Relaxed point defects in NaRh5P3 (P4/nmm)

Each is one defect in a periodic cell, named by the atoms that it adds and removes. Nearby atoms may have rearranged, and its site needn't be the most stable one. Unless it was free, the lattice is the bulk crystal's, which may come from another functional.

One interstitial He atom (HeNa4P12Rh20), relaxed in r2SCAN with the lattice free:
37
Lattice="-3.9028 -3.9028 0 -3.9028 0 18.0204 0 0 -36.0408" pbc="T T T"
P -2.928 -2.924 -29.174
Na -0.961 -0.914 -28.072
Na -2.971 -2.924 -25.926
P -0.961 -0.957 -24.825
Rh -4.864 -2.924 -23.514
Rh -2.912 -0.972 -23.53
Rh -4.864 -2.924 -20.732
Rh -2.912 -0.972 -20.741
Rh -4.864 -2.924 -17.981
Rh -2.912 -0.972 -17.989
P -6.817 -2.924 -16.612
Rh -4.864 -2.924 -15.228
Rh -2.912 -0.972 -15.237
P -4.864 -0.976 -13.871
Rh -4.864 -2.924 -12.424
Rh -2.912 -0.972 -12.448
He -4.864 -2.924 -8.979
Rh -4.864 -2.924 -5.533
Rh -2.912 -0.972 -5.51
P -6.812 -2.924 -4.086
Rh -4.864 -2.924 -2.729
Rh -2.912 -0.972 -2.72
P -4.864 -0.971 -1.345
Rh -4.864 -2.924 0.024
Rh -2.913 -0.972 0.032
P -6.814 -2.924 1.408
Rh -4.864 -2.924 2.775
Rh -2.913 -0.972 2.783
P -4.864 -0.969 4.149
Rh -4.864 -2.924 5.556
Rh -2.913 -0.972 5.573
P -6.8 -2.924 6.867
Na -4.864 -1.031 7.969
Na -6.757 -2.924 10.115
P -4.864 -0.987 11.216
P -6.819 -2.924 13.934
P -4.864 -0.974 16.675
